Relaxed crystal structures

LiZrSn (P63/mmc), no spin, relaxed in r2SCAN:
{"group": "P6_3/mmc", "cell": {"a": 4.548, "c": 13.111}, "sites": [["Zr", "2a", 0, 0, 0], ["Zr", "2b", 0, 0, 0.25], ["Li", "4f", "1/3", "2/3", 0.123], ["Sn", "4f", "1/3", "2/3", 0.6209]]}

TiCuSn (P63/mmc), relaxed in r2SCAN:
{"group": "P6_3/mmc", "cell": {"a": 4.349, "c": 12.238}, "sites": [["Ti", "2a", 0, 0, 0], ["Ti", "2b", 0, 0, 0.25], ["Cu", "4f", "1/3", "2/3", 0.1463], ["Sn", "4f", "1/3", "2/3", 0.6151]]}

HfCuSn (P63/mmc), relaxed in r2SCAN:
{"group": "P6_3/mmc", "cell": {"a": 4.333, "c": 13.66}, "sites": [["Hf", "2a", 0, 0, 0], ["Hf", "2b", 0, 0, 0.25], ["Cu", "4f", "1/3", "2/3", 0.1582], ["Sn", "4f", "1/3", "2/3", 0.6147]]}

NbCuSn (P63/mmc), no spin, relaxed in r2SCAN:
{"group": "P6_3/mmc", "cell": {"a": 4.447, "c": 11.92}, "sites": [["Nb", "2a", 0, 0, 0], ["Nb", "2b", 0, 0, 0.25], ["Cu", "4f", "1/3", "2/3", 0.1424], ["Sn", "4f", "1/3", "2/3", 0.6145]]}

VNiSn (P63/mmc), relaxed in r2SCAN:
{"group": "P6_3/mmc", "cell": {"a": 4.35, "c": 11.196}, "sites": [["V", "2a", 0, 0, 0], ["V", "2b", 0, 0, 0.25], ["Ni", "4f", "1/3", "2/3", 0.1344], ["Sn", "4f", "1/3", "2/3", 0.6103]]}

NbVNi2Sn2 (P63/mmc), relaxed in r2SCAN:
{"group": "P6_3/mmc", "cell": {"a": 4.348, "c": 11.489}, "sites": [["V", "2a", 0, 0, 0], ["Nb", "2b", 0, 0, 0.25], ["Ni", "4f", "1/3", "2/3", 0.1398], ["Sn", "4f", "1/3", "2/3", 0.6053]]}

TaVNi2Sn2 (P63/mmc), relaxed in r2SCAN:
{"group": "P6_3/mmc", "cell": {"a": 4.339, "c": 11.466}, "sites": [["V", "2a", 0, 0, 0], ["Ta", "2b", 0, 0, 0.25], ["Ni", "4f", "1/3", "2/3", 0.1413], ["Sn", "4f", "1/3", "2/3", 0.6048]]}

NbCrNi2Sn2 (P63/mmc), relaxed in r2SCAN:
{"group": "P6_3/mmc", "cell": {"a": 4.355, "c": 11.438}, "sites": [["Cr", "2a", 0, 0, 0], ["Nb", "2b", 0, 0, 0.25], ["Ni", "4f", "1/3", "2/3", 0.1399], ["Sn", "4f", "1/3", "2/3", 0.6056]]}

NbNiSn (P63/mmc), no spin, relaxed in r2SCAN:
{"group": "P6_3/mmc", "cell": {"a": 4.317, "c": 12.214}, "sites": [["Nb", "2a", 0, 0, 0], ["Nb", "2b", 0, 0, 0.25], ["Ni", "4f", "1/3", "2/3", 0.148], ["Sn", "4f", "1/3", "2/3", 0.6148]]}

NbVCo2Sn2 (P63/mmc), relaxed in r2SCAN:
{"group": "P6_3/mmc", "cell": {"a": 4.315, "c": 11.608}, "sites": [["V", "2a", 0, 0, 0], ["Nb", "2b", 0, 0, 0.25], ["Co", "4f", "1/3", "2/3", 0.139], ["Sn", "4f", "1/3", "2/3", 0.6038]]}

TiVCu2Sn2 (P63/mmc), relaxed in r2SCAN:
{"group": "P6_3/mmc", "cell": {"a": 4.396, "c": 11.797}, "sites": [["V", "2a", 0, 0, 0], ["Ti", "2b", 0, 0, 0.25], ["Cu", "4f", "1/3", "2/3", 0.1409], ["Sn", "4f", "1/3", "2/3", 0.6138]]}

Ti2Sn (P63/mmc), relaxed in r2SCAN:
{"group": "P6_3/mmc", "cell": {"a": 4.745, "c": 11.522}, "sites": [["Ti", "2a", 0, 0, 0], ["Ti", "2b", 0, 0, 0.25], ["Ti", "4f", "1/3", "2/3", 0.1327], ["Sn", "4f", "1/3", "2/3", 0.6181]]}
